Relaxed structures from a DFT study of a free-standing (-111) film of 6 cation layers cut from monoclinic (P21/c) Hf0.5Zr0.5O2; Hf and Zr in alternate planes, bare, doped with 1 La for Hf and 1 interstitial H per 44 Å² cell

They can include metastable forms, forms that only their symmetry keeps from distorting, and reference structures, such as a clean host or a free molecule. Many lattices were held, and may come from another functional. Learned potentials proposed many of the starting structures, and made any amorphous part.

A film (1 H, 11 Hf, 1 La, 48 O and 12 Zr atoms), relaxed in r2SCAN+rVV10:
73
Lattice="6.7262 0 0 3.2387 6.5365 0 0 0 33" pbc="T T F"
O 8.487 4.367 6.977
O 5.544 3.519 7.422
O 0.259 0.189 7.521
O 3.39 2.328 7.833
Zr 3.522 4.463 7.839
Hf 5.378 1.572 8.137
O 7.263 6.507 8.169
Zr 2.066 0.865 8.403
Hf 7.126 4.458 8.425
O 7.327 2.317 8.918
O 5.15 5.417 9.119
O 2.345 4.533 9.465
O 5.112 1.878 10.092
O 2.359 1.15 10.483
O 6.874 4.262 10.7
Zr 7.094 2.075 11.026
O 0.183 0.018 11.126
Hf 5.367 5.635 11.252
Zr 8.836 5.005 11.447
O 4.078 4.086 11.589
Hf 3.845 2.068 11.721
O 7.319 6.425 12.017
O 1.891 2.971 12.237
O 5.775 2.162 12.591
O 5.139 6.079 13.266
O 9.081 5.274 13.655
O 3.608 1.857 13.856
Zr 7.088 6.186 14.172
O 6.901 4.142 14.268
Hf 2.116 3.267 14.427
Zr 5.593 2.593 14.596
O 7.552 1.697 14.719
Hf 3.855 6.207 14.853
O 4.086 4.017 15.168
O 5.369 0.583 15.388
O 5.788 6.292 15.759
O 1.897 3.671 16.41
O 5.846 2.873 16.806
O 3.611 5.996 17.003
Zr 3.865 3.794 17.313
O 3.67 1.75 17.446
Hf 5.608 0.861 17.579
Zr 2.357 0.2 17.764
O 7.553 5.832 17.871
Hf 7.336 3.806 18.002
O 0.842 1.617 18.333
O 5.37 4.721 18.548
O 2.548 3.914 18.871
O 5.397 1.203 19.588
O 2.613 0.468 19.997
O 7.103 3.595 20.145
Zr 7.326 1.388 20.504
O 3.693 5.882 20.645
Hf 5.612 4.986 20.75
Zr 2.361 4.336 20.861
O 4.301 3.406 20.956
Hf 4.149 1.389 21.196
O 7.545 5.724 21.514
O 2.13 2.333 21.718
O 6.056 1.568 22.078
O 5.423 5.129 22.82
O 2.602 4.613 22.979
O 3.816 1.089 23.328
Zr 7.425 5.503 23.68
Zr 2.371 2.565 23.815
O 1.206 0.962 24.295
Hf 4.043 5.457 24.298
La 5.773 1.982 24.423
O 7.437 3.596 24.434
O 3.861 3.453 24.941
O 8.91 6.21 24.924
O 5.889 5.581 25.382
H 6.187 4.931 26.023

A film (1 H, 11 Hf, 1 La, 48 O and 12 Zr atoms), relaxed in r2SCAN+rVV10:
73
Lattice="6.7262 0 0 3.2387 6.5365 0 0 0 33" pbc="T T F"
O 8.495 4.334 7.014
O 5.552 3.484 7.458
O 0.265 0.152 7.562
O 3.397 2.291 7.869
Zr 3.53 4.427 7.876
Hf 5.386 1.537 8.175
O 7.273 6.471 8.216
Zr 2.073 0.83 8.439
Hf 7.134 4.421 8.463
O 7.335 2.282 8.954
O 5.157 5.38 9.156
O 2.355 4.492 9.503
O 5.121 1.847 10.129
O 2.367 1.115 10.519
O 6.882 4.226 10.737
Zr 7.104 2.041 11.062
O 3.43 6.518 11.159
Hf 5.375 5.6 11.288
Zr 8.845 4.971 11.483
O 4.088 4.051 11.631
Hf 3.854 2.032 11.757
O 7.326 6.39 12.051
O 1.9 2.935 12.274
O 5.785 2.119 12.627
O 5.146 6.05 13.302
O 9.088 5.24 13.69
O 3.616 1.821 13.893
Zr 7.096 6.149 14.207
O 6.907 4.105 14.291
Hf 2.123 3.232 14.461
Zr 5.6 2.559 14.631
O 0.836 1.662 14.765
Hf 3.862 6.171 14.888
O 4.092 3.982 15.198
O 5.378 0.547 15.423
O 5.798 6.243 15.797
O 1.901 3.657 16.44
O 5.852 2.845 16.836
O 3.617 5.962 17.039
Zr 3.872 3.761 17.344
O 3.675 1.713 17.45
Hf 5.615 0.83 17.609
Zr 2.362 0.174 17.798
O 7.567 5.804 17.932
Hf 7.342 3.773 18.033
O 0.845 1.589 18.356
O 5.378 4.69 18.576
O 2.558 3.844 18.905
O 5.394 1.226 19.613
O 2.616 0.457 20.023
O 7.104 3.572 20.181
Zr 7.326 1.367 20.534
O 3.683 5.856 20.591
Hf 5.609 4.975 20.767
Zr 2.363 4.321 20.885
O 4.315 3.396 21.027
Hf 4.156 1.375 21.223
O 7.543 5.71 21.521
O 2.136 2.309 21.74
O 6.071 1.485 22.128
O 5.384 5.235 22.824
O 2.621 4.634 22.986
O 3.81 1.09 23.359
Zr 7.423 5.5 23.671
Zr 2.352 2.545 23.824
O 7.352 3.554 24.19
Hf 4.03 5.46 24.327
O 1.227 0.982 24.524
La 5.744 1.985 24.502
O 3.816 3.452 24.955
O 8.884 6.199 24.95
O 5.911 5.432 25.391
H 5.987 6.182 25.986

A film (1 H, 11 Hf, 1 La, 48 O and 12 Zr atoms), relaxed in r2SCAN+rVV10:
73
Lattice="6.7262 0 0 3.2387 6.5365 0 0 0 33" pbc="T T F"
O 8.474 4.353 6.999
O 5.531 3.502 7.442
O 0.244 0.169 7.548
O 3.377 2.306 7.848
Zr 3.51 4.444 7.861
Hf 5.365 1.555 8.161
O 7.254 6.488 8.208
Zr 2.053 0.848 8.424
Hf 7.113 4.438 8.447
O 7.313 2.299 8.938
O 5.136 5.397 9.14
O 2.335 4.502 9.487
O 5.097 1.873 10.113
O 2.344 1.136 10.503
O 6.861 4.246 10.72
Zr 7.08 2.061 11.048
O 0.167 0.001 11.136
Hf 5.353 5.621 11.269
Zr 8.823 4.989 11.465
O 4.067 4.073 11.619
Hf 3.83 2.055 11.743
O 7.305 6.412 12.031
O 1.876 2.956 12.26
O 5.762 2.138 12.614
O 5.122 6.081 13.279
O 9.065 5.265 13.672
O 3.592 1.849 13.878
Zr 7.076 6.177 14.182
O 6.884 4.132 14.271
Hf 2.098 3.259 14.455
Zr 5.575 2.59 14.618
O 7.539 1.691 14.758
Hf 3.839 6.197 14.866
O 4.064 4.01 15.188
O 5.353 0.576 15.401
O 5.775 6.266 15.768
O 1.872 3.689 16.436
O 5.826 2.877 16.823
O 3.592 5.994 17.018
Zr 3.839 3.793 17.342
O 3.647 1.745 17.436
Hf 5.591 0.864 17.58
Zr 2.339 0.19 17.762
O 7.541 5.837 17.903
Hf 7.311 3.813 18.035
O 0.829 1.619 18.332
O 5.348 4.723 18.559
O 2.529 3.883 18.919
O 5.388 1.266 19.581
O 2.575 0.484 19.977
O 7.069 3.596 20.179
Zr 7.318 1.391 20.474
O 3.655 5.894 20.635
Hf 5.587 5.01 20.802
Zr 2.334 4.35 20.916
Hf 4.08 1.402 21.144
O 4.287 3.431 21.05
O 7.58 5.771 21.442
O 2.08 2.311 21.707
O 6.042 1.556 22.113
O 5.443 5.359 22.796
O 2.484 4.535 23.102
O 3.789 1.145 23.194
Zr 7.387 5.529 23.641
Hf 2.328 2.537 23.781
Zr 5.738 1.928 24.086
O 7.088 3.54 24.082
O 1.051 1.249 24.565
La 4.108 5.458 24.712
O 5.495 0.054 24.848
O 4.044 3.014 24.86
O 6.306 5.769 25.513
H 6.786 6.443 26.001

A bulk crystal (La2O3), relaxed in r2SCAN+rVV10 with the lattice free:
{"group": "P-3m1", "cell": {"a": 3.927, "c": 6.079}, "sites": [["La", "2d", "1/3", "2/3", 0.2453], ["O", "1a", 0, 0, 0], ["O", "2d", "1/3", "2/3", 0.6466]]}

A film (1 H, 11 Hf, 1 La, 48 O and 12 Zr atoms), relaxed in r2SCAN+rVV10:
73
Lattice="6.7262 0 0 3.2387 6.5365 0 0 0 32.5" pbc="T T F"
O 8.561 4.393 6.988
O 5.617 3.546 7.432
O 0.333 0.213 7.532
O 3.464 2.353 7.842
Zr 3.594 4.489 7.85
Hf 5.452 1.599 8.146
O 7.338 6.533 8.178
Zr 2.141 0.89 8.411
Hf 7.199 4.484 8.437
O 7.401 2.343 8.924
O 5.226 5.443 9.133
O 2.419 4.557 9.477
O 5.187 1.905 10.099
O 2.433 1.178 10.492
O 6.948 4.287 10.711
Zr 7.173 2.102 11.029
O 0.259 0.042 11.13
Hf 5.44 5.661 11.269
Zr 8.91 5.036 11.458
O 4.154 4.111 11.608
Hf 3.919 2.09 11.73
O 7.389 6.45 12.028
O 1.965 2.999 12.25
O 5.854 2.171 12.592
O 5.208 6.118 13.281
O 9.151 5.309 13.667
O 3.683 1.882 13.866
Zr 7.154 6.213 14.195
O 6.974 4.164 14.269
Hf 2.186 3.302 14.429
Zr 5.677 2.596 14.589
O 0.91 1.727 14.726
Hf 3.921 6.249 14.872
O 4.172 4.049 15.128
O 5.443 0.605 15.414
O 5.861 6.305 15.786
O 1.986 3.737 16.427
O 5.93 2.892 16.772
O 3.663 6.01 17.025
Zr 4.018 3.841 17.215
O 3.731 1.78 17.403
Hf 5.65 0.9 17.671
Zr 2.404 0.245 17.804
Hf 7.404 3.815 18.002
O 7.676 5.853 18.027
O 0.85 1.64 18.316
O 5.482 4.74 18.398
O 2.762 3.755 18.947
H 2.868 2.808 19.149
O 5.342 1.506 19.652
O 2.581 0.717 19.961
O 7.357 3.569 20.113
O 3.414 5.965 20.542
Zr 7.279 1.434 20.596
La 5.559 4.906 20.864
Zr 2.261 4.444 21.225
Hf 4.032 1.378 21.353
O 4.02 3.382 21.366
O 7.552 5.858 21.744
O 1.943 2.245 21.974
O 5.988 1.669 22.218
O 5.205 5.677 23.024
O 2.482 4.632 23.292
O 3.791 1.239 23.476
Hf 2.3 2.629 23.967
O 7.066 3.558 24.106
Zr 7.15 5.636 24.065
Zr 5.717 1.98 24.247
Hf 4.06 5.604 24.592
O 0.995 1.227 24.657
O 4.084 3.366 24.878
O 5.575 0.015 24.979
O 5.828 5.644 25.512

A film (1 H, 11 Hf, 1 La, 48 O and 12 Zr atoms), relaxed in r2SCAN+rVV10:
73
Lattice="6.7262 0 0 3.2387 6.5365 0 0 0 32.6" pbc="T T F"
O 8.536 4.371 7.025
O 5.591 3.526 7.468
O 0.307 0.192 7.568
O 3.437 2.335 7.884
Zr 3.569 4.469 7.888
Hf 5.425 1.578 8.18
O 7.31 6.512 8.207
Zr 2.114 0.868 8.446
Hf 7.173 4.464 8.472
O 7.375 2.322 8.96
O 5.199 5.422 9.169
O 2.391 4.544 9.514
O 5.161 1.878 10.134
O 2.407 1.155 10.528
O 6.921 4.266 10.747
Zr 7.147 2.08 11.064
O 0.234 0.022 11.176
Hf 5.414 5.639 11.307
Zr 8.883 5.014 11.497
O 4.125 4.088 11.637
Hf 3.893 2.069 11.764
O 7.363 6.429 12.069
O 1.938 2.977 12.285
O 5.825 2.162 12.624
O 5.183 6.078 13.323
O 9.125 5.283 13.711
O 3.657 1.859 13.901
Zr 7.124 6.191 14.236
O 6.95 4.144 14.324
Hf 2.159 3.275 14.466
Zr 5.654 2.574 14.623
O 0.877 1.697 14.737
Hf 3.897 6.222 14.919
O 4.144 4.02 15.179
O 5.412 0.583 15.454
O 5.83 6.303 15.827
O 1.956 3.656 16.471
O 5.914 2.849 16.812
O 3.636 5.988 17.069
Zr 3.979 3.771 17.26
O 3.695 1.76 17.485
Hf 5.626 0.882 17.69
Zr 2.378 0.207 17.859
O 7.621 5.836 18.02
Hf 7.393 3.789 18.059
O 0.825 1.602 18.38
O 5.456 4.684 18.448
O 2.718 4.02 18.951
H 2.951 4.95 19.196
O 5.319 1.404 19.703
O 2.523 0.573 20.043
O 7.343 3.479 20.169
Zr 7.256 1.344 20.631
O 3.356 5.855 20.589
La 5.523 4.796 20.922
Zr 2.205 4.298 21.342
Hf 3.998 1.276 21.375
O 3.98 3.276 21.425
O 7.515 5.749 21.812
O 1.892 2.155 22.041
O 5.952 1.56 22.26
O 5.151 5.565 23.087
O 2.439 4.514 23.384
O 3.747 1.13 23.517
Hf 2.262 2.503 24.044
Zr 7.106 5.528 24.123
O 7.021 3.447 24.156
Zr 5.672 1.869 24.288
O 0.951 1.115 24.73
Hf 4.02 5.496 24.661
O 4.048 3.245 24.943
O 8.767 6.448 25.035
O 5.788 5.536 25.575

A film (1 H, 11 Hf, 1 La, 48 O and 12 Zr atoms), relaxed in r2SCAN+rVV10:
73
Lattice="6.7262 0 0 3.2387 6.5365 0 0 0 32.4" pbc="T T F"
O 8.597 4.318 6.99
O 5.65 3.47 7.411
O 0.378 0.108 7.514
O 3.499 2.244 7.771
Zr 3.631 4.393 7.848
Hf 5.492 1.508 8.096
O 7.386 6.44 8.207
Zr 2.18 0.799 8.398
Hf 7.233 4.389 8.435
O 7.432 2.25 8.883
O 5.263 5.348 9.137
O 2.473 4.415 9.491
O 5.207 1.863 10.035
O 2.462 1.103 10.474
O 6.979 4.209 10.696
Zr 7.193 2.029 11.003
O 3.538 6.481 11.055
Hf 5.464 5.582 11.261
Zr 8.937 4.981 11.457
Hf 3.976 2.011 11.671
O 4.205 4.04 11.685
O 7.377 6.375 12.007
O 2.007 2.935 12.225
O 5.887 1.98 12.509
O 5.205 6.043 13.347
O 9.25 5.38 13.617
O 3.623 1.784 13.81
O 7.154 4.202 14.029
Zr 7.181 6.212 14.171
Zr 2.201 3.224 14.354
La 5.637 2.726 14.703
Hf 3.931 6.194 14.93
O 1.067 1.675 15.023
O 3.844 4.079 15.437
O 5.393 0.4 15.597
O 5.858 6.051 15.887
H 8.344 4.884 16.419
O 8.384 3.918 16.547
O 5.746 2.902 17.162
O 3.617 6.015 17.229
O 3.566 1.777 17.468
Zr 3.816 3.838 17.561
Hf 5.576 0.868 17.723
Zr 2.334 0.212 17.839
O 7.509 5.858 18.126
Hf 7.2 3.818 18.319
O 7.539 1.657 18.492
O 5.309 4.759 18.782
O 2.471 3.873 19.089
O 5.347 1.289 19.747
O 2.542 0.515 20.131
O 7.028 3.601 20.4
Zr 7.302 1.393 20.63
O 3.593 5.911 20.771
Hf 5.539 5.039 20.94
Zr 2.287 4.382 21.132
O 4.253 3.448 21.216
Hf 4.061 1.399 21.333
O 7.482 5.771 21.669
O 2.077 2.319 21.897
O 6.011 1.571 22.268
O 5.277 5.441 22.914
O 2.515 4.59 23.252
O 3.807 1.167 23.455
Hf 2.349 2.596 23.944
Zr 7.22 5.55 23.997
Zr 5.77 1.891 24.24
O 7.148 3.475 24.228
O 1.051 1.099 24.48
Hf 4.091 5.521 24.509
O 4.104 3.313 24.857
O 8.859 6.473 24.973
O 5.859 5.604 25.41

A film (1 H, 11 Hf, 1 La, 48 O and 12 Zr atoms), relaxed in r2SCAN+rVV10:
73
Lattice="6.7262 0 0 3.2387 6.5365 0 0 0 32.5" pbc="T T F"
O 8.585 4.353 7.024
O 5.637 3.505 7.444
O 0.366 0.143 7.55
O 3.487 2.279 7.811
Zr 3.619 4.427 7.882
Hf 5.48 1.543 8.129
O 7.374 6.475 8.239
Zr 2.167 0.831 8.436
Hf 7.219 4.425 8.469
O 7.421 2.287 8.917
O 5.25 5.383 9.175
O 2.459 4.456 9.524
O 5.198 1.893 10.07
O 2.453 1.139 10.513
O 6.965 4.253 10.73
Zr 7.182 2.071 11.035
O 3.53 6.523 11.089
Hf 5.453 5.622 11.313
Zr 8.922 5.033 11.482
Hf 3.97 2.044 11.707
O 4.193 4.078 11.726
O 7.364 6.412 12.06
O 1.996 2.985 12.246
O 5.882 2.027 12.545
O 5.188 6.079 13.398
O 9.243 5.414 13.649
O 3.61 1.829 13.841
O 7.147 4.249 14.089
Zr 7.162 6.254 14.25
Zr 2.213 3.308 14.341
La 5.621 2.775 14.741
Hf 3.903 6.226 14.989
O 1.069 1.717 15.065
O 3.811 4.112 15.476
O 5.399 0.483 15.614
O 5.831 6.092 15.932
H 1.426 2.642 16.44
O 8.392 3.58 16.654
O 5.719 2.905 17.21
O 3.594 6.003 17.26
O 3.56 1.743 17.561
Zr 3.771 3.813 17.603
Hf 5.547 0.849 17.76
Zr 2.306 0.178 17.918
O 7.494 5.824 18.136
Hf 7.185 3.832 18.376
O 7.513 1.628 18.546
O 5.274 4.751 18.84
O 2.452 3.897 19.152
O 5.324 1.247 19.8
O 2.521 0.491 20.188
O 7.002 3.581 20.449
Zr 7.273 1.373 20.68
O 3.575 5.895 20.857
Hf 5.513 5.017 21.004
Zr 2.262 4.364 21.196
O 4.229 3.424 21.267
Hf 4.04 1.378 21.389
O 7.457 5.748 21.73
O 2.052 2.3 21.953
O 5.985 1.561 22.323
O 5.258 5.405 22.981
O 2.492 4.569 23.317
O 3.784 1.144 23.511
Hf 2.326 2.573 24.002
Zr 7.197 5.528 24.062
Zr 5.746 1.87 24.298
O 7.128 3.452 24.297
O 1.028 1.074 24.53
Hf 4.068 5.499 24.572
O 4.082 3.287 24.917
O 8.836 6.455 25.035
O 5.835 5.585 25.476

A film (1 H, 11 Hf, 1 La, 48 O and 12 Zr atoms), relaxed in r2SCAN+rVV10:
73
Lattice="6.7262 0 0 3.2387 6.5365 0 0 0 32.4" pbc="T T F"
O 8.589 4.344 6.979
O 5.649 3.489 7.43
O 0.362 0.156 7.54
O 3.496 2.286 7.814
Zr 3.629 4.43 7.832
Hf 5.483 1.541 8.161
O 7.379 6.474 8.227
Zr 2.169 0.843 8.419
Hf 7.231 4.42 8.433
O 7.427 2.286 8.934
O 5.253 5.386 9.126
O 2.464 4.463 9.462
O 5.21 1.879 10.111
O 2.46 1.134 10.497
O 6.982 4.233 10.707
Zr 7.19 2.052 11.059
O 3.523 6.524 11.117
Hf 5.469 5.618 11.243
Zr 8.953 4.955 11.429
O 4.192 4.068 11.597
Hf 3.943 2.063 11.746
O 7.437 6.406 11.969
O 1.993 2.942 12.268
O 5.877 2.125 12.627
O 5.259 6.094 13.271
O 9.191 5.236 13.611
O 3.689 1.82 13.879
Zr 7.278 6.182 14.056
O 6.992 4.122 14.235
Hf 2.183 3.251 14.528
Zr 5.664 2.594 14.656
Hf 3.943 6.159 14.828
O 0.978 1.663 14.882
O 5.509 0.55 15.228
O 4.114 3.992 15.158
O 6.044 6.072 15.813
H 6.124 5.113 15.972
O 8.585 3.897 16.487
O 5.855 3.064 16.802
O 3.892 5.931 16.945
O 3.437 1.767 17.365
Zr 3.803 3.795 17.458
La 5.591 0.735 17.686
Zr 2.296 0.227 18.034
Hf 7.288 3.772 18.208
O 7.305 5.771 18.279
O 0.878 1.684 18.58
O 5.217 4.62 18.791
O 2.506 3.958 19.027
O 5.322 1.406 19.897
O 2.513 0.505 20.171
O 7.061 3.623 20.368
Zr 7.236 1.431 20.725
O 3.562 5.927 20.714
Hf 5.522 5.002 20.926
Zr 2.264 4.405 21.13
O 4.207 3.474 21.298
Hf 4.024 1.41 21.414
O 7.454 5.781 21.699
O 2.042 2.335 21.939
O 5.98 1.586 22.369
O 5.237 5.484 22.905
O 2.474 4.618 23.262
O 3.769 1.193 23.527
Hf 2.308 2.633 23.987
Zr 7.185 5.572 24.015
Zr 5.729 1.916 24.331
O 7.112 3.5 24.274
O 1.016 1.132 24.544
Hf 4.057 5.552 24.513
O 4.056 3.353 24.902
O 8.825 6.484 25.013
O 5.819 5.619 25.421

A film (1 H, 11 Hf, 1 La, 48 O and 12 Zr atoms), relaxed in r2SCAN+rVV10:
73
Lattice="6.7262 0 0 3.2387 6.5365 0 0 0 32.5" pbc="T T F"
O 8.5 4.426 7.003
O 5.55 3.59 7.461
O 0.267 0.254 7.553
O 3.401 2.407 7.868
Zr 3.527 4.539 7.873
O 4.03 0.041 8.2
Hf 5.389 1.64 8.186
Zr 2.071 0.964 8.42
Hf 7.145 4.518 8.45
O 7.332 2.384 8.949
O 5.164 5.489 9.135
O 2.35 4.629 9.503
O 5.126 1.935 10.138
O 2.35 1.22 10.498
O 6.878 4.289 10.72
Zr 7.089 2.121 11.106
O 0.198 0.059 11.205
Hf 5.403 5.706 11.172
Zr 8.829 5.038 11.51
O 4.093 4.137 11.571
Hf 3.868 2.124 11.78
O 7.257 6.473 11.967
O 1.901 3.008 12.284
O 5.787 2.178 12.68
H 4.426 4.958 13.164
O 4.963 5.754 13.344
O 9.179 5.19 13.783
O 3.669 2.035 13.9
O 6.936 3.968 14.424
La 7.076 6.226 14.391
Hf 2.131 3.24 14.615
O 0.936 1.565 14.757
Zr 5.63 2.578 14.785
Zr 3.767 6.164 15.214
O 4.086 3.962 15.448
O 5.49 0.666 15.715
O 5.616 6.2 16.119
O 1.866 3.633 16.624
O 5.836 2.861 17.07
O 3.503 5.923 17.362
Zr 3.838 3.739 17.591
O 3.629 1.699 17.694
Hf 5.568 0.853 17.884
Zr 2.303 0.146 18.065
O 7.518 5.803 18.137
Hf 7.328 3.78 18.265
O 0.806 1.584 18.605
O 5.346 4.672 18.834
O 2.516 3.834 19.164
O 5.36 1.223 19.884
O 2.561 0.448 20.26
O 7.072 3.546 20.431
Zr 7.311 1.356 20.752
O 3.624 5.855 20.849
Hf 5.574 4.944 21.01
Zr 2.308 4.327 21.195
O 4.271 3.38 21.305
Hf 4.068 1.339 21.463
O 7.508 5.704 21.764
O 2.093 2.267 22.001
O 6.026 1.531 22.382
O 5.309 5.35 22.996
O 2.535 4.528 23.341
O 3.824 1.105 23.564
Hf 2.368 2.546 24.049
Zr 7.243 5.481 24.088
Zr 5.79 1.829 24.359
O 7.177 3.411 24.362
O 1.071 1.031 24.556
Hf 4.115 5.458 24.588
O 4.123 3.252 24.963
O 8.881 6.41 25.07
O 5.878 5.546 25.497

A film (1 H, 11 Hf, 1 La, 48 O and 12 Zr atoms), relaxed in r2SCAN+rVV10:
73
Lattice="6.7262 0 0 3.2387 6.5365 0 0 0 32.4" pbc="T T F"
O 8.582 4.327 7.007
O 5.644 3.467 7.455
O 0.355 0.138 7.567
O 3.491 2.264 7.837
Zr 3.624 4.409 7.858
Hf 5.479 1.521 8.19
O 7.376 6.455 8.264
Zr 2.163 0.825 8.446
Hf 7.224 4.399 8.461
O 7.421 2.266 8.963
O 5.247 5.365 9.147
O 2.459 4.435 9.49
O 5.205 1.869 10.141
O 2.455 1.116 10.522
O 6.975 4.213 10.736
Zr 7.186 2.031 11.09
O 3.511 6.503 11.123
Hf 5.462 5.601 11.269
Zr 8.944 4.937 11.451
O 4.186 4.051 11.637
Hf 3.942 2.044 11.77
O 7.43 6.388 11.997
O 1.994 2.923 12.288
O 5.877 2.088 12.671
O 5.242 6.105 13.273
O 9.167 5.243 13.641
O 3.688 1.807 13.91
Zr 7.255 6.169 14.084
O 7.01 4.093 14.246
Hf 2.191 3.224 14.542
Zr 5.651 2.576 14.706
Hf 3.896 6.15 14.845
O 0.982 1.634 14.909
O 4.133 4.02 15.169
O 5.474 0.543 15.352
O 5.948 5.956 15.746
H 6.077 5.005 15.931
O 1.956 3.706 16.523
O 6.018 3.139 16.763
O 3.64 6.002 16.978
O 3.95 1.869 17.111
Zr 3.903 3.887 17.461
Zr 5.663 0.893 17.675
La 2.401 0.46 17.943
O 7.763 5.849 18.094
Hf 7.379 3.863 18.181
O 7.346 1.768 18.567
O 5.4 4.683 18.741
O 2.612 3.696 19.047
O 5.218 1.364 19.739
O 2.457 0.573 20.301
O 7.096 3.681 20.361
O 3.545 5.942 20.612
Zr 7.206 1.471 20.691
Hf 5.536 5.054 20.908
Zr 2.278 4.435 21.118
O 4.246 3.513 21.301
Hf 4.004 1.464 21.376
O 7.464 5.825 21.679
O 2.028 2.4 21.934
O 5.97 1.597 22.303
O 5.227 5.546 22.883
O 2.483 4.668 23.24
O 3.766 1.244 23.491
Hf 2.302 2.679 23.962
Zr 7.184 5.623 23.977
O 7.096 3.548 24.209
Zr 5.718 1.966 24.285
O 1.006 1.187 24.526
Hf 4.061 5.603 24.492
O 4.064 3.396 24.873
O 5.581 0.004 24.976
O 5.825 5.67 25.393
